Relaxed point defects in RbGaZn3S5 (P2221)

Each is one defect in a periodic cell, named by the atoms that it adds and removes. Nearby atoms may have rearranged, and its site needn't be the most stable one. Unless it was free, the lattice is the bulk crystal's, which may come from another functional.

P in place of one S atom (Ga8PRb8S39Zn24, charge +1), loosely relaxed in r2SCAN:
80
Lattice="0 0 -10.7317 10.7307 0 -5.3659 0 -15.0277 0" pbc="T T T"
Zn 8.045 -3.392 -14.753
S 9.937 -9.941 -13.952
S 6.697 -12.886 -13.456
S 6.749 -7.544 -13.408
S 9.399 -4.803 -13.38
S 6.665 -2.149 -13.374
Rb 9.353 -0.077 -13.4
Zn 5.359 -8.826 -12.065
Zn 8.052 -6.148 -12.07
Ga 5.36 -3.426 -12.072
Zn 7.781 -11.844 -11.793
S 9.386 -7.546 -10.76
S 1.331 -4.806 -10.771
S 4.064 -2.154 -10.758
S 9.419 -2.116 -10.768
S 3.991 -12.862 -10.672
S 9.467 -12.875 -10.745
S 6.65 -10.183 -10.683
S 3.973 -7.56 -10.712
S 6.68 -4.841 -10.738
Rb 1.384 -0.158 -10.736
Rb 6.693 -0.093 -10.707
P 0.77 -9.956 -10.169
Ga 0.199 -12.065 -9.586
Ga 10.72 -11.572 -9.396
Zn 8.05 -8.843 -9.375
Zn 5.333 -6.185 -9.398
Zn 10.729 -6.196 -9.385
Zn 0.002 -6.105 -9.39
Zn 2.678 -3.4 -9.385
Zn 8.047 -3.38 -9.413
Ga 5.327 -11.61 -9.34
Zn 2.623 -8.835 -9.295
S 6.662 -12.915 -8.107
S 9.378 -10.208 -8.062
S 6.696 -7.508 -8.058
S 9.402 -4.805 -8.082
Rb 9.368 -0.052 -8.08
S 1.352 -13.098 -8.019
S 4.024 -10.201 -8.023
S 1.421 -7.329 -7.993
S 4.07 -4.791 -8.034
S 1.317 -2.15 -8.002
S 6.692 -2.129 -8.015
Rb 4.026 -0.062 -8.039
Zn 7.978 -6.054 -6.775
Zn 2.688 -11.687 -6.719
Zn 8.065 -11.689 -6.724
Zn 5.378 -8.849 -6.688
Zn 0.111 -8.748 -6.741
Ga 0.007 -3.399 -6.687
Ga 5.363 -3.368 -6.701
Ga 10.714 -3.404 -6.725
Zn 10.622 -8.823 -6.65
Zn 2.752 -6.053 -6.631
S 9.36 -13.095 -5.375
S 1.326 -10.215 -5.39
S 6.746 -10.21 -5.362
S 9.32 -7.329 -5.426
S 6.658 -4.794 -5.373
S 9.41 -2.151 -5.404
S 4.036 -2.13 -5.384
Rb 6.698 -0.064 -5.362
S 4.061 -12.905 -5.303
S 4.031 -7.51 -5.346
S 1.319 -4.807 -5.33
Rb 1.359 -0.054 -5.323
Ga 5.403 -11.61 -4.065
Zn 2.641 -8.84 -4.058
Zn 8.087 -8.76 -4.122
Zn 5.386 -6.179 -4.008
Zn 2.685 -3.393 -3.996
S 4.075 -10.157 -2.751
S 1.253 -12.849 -2.657
S 1.314 -7.564 -2.651
S 4.036 -4.854 -2.657
Rb 4.023 -0.088 -2.695
S 1.307 -2.127 -2.648
Zn 2.962 -11.822 -1.639
Zn 2.664 -6.188 -1.336
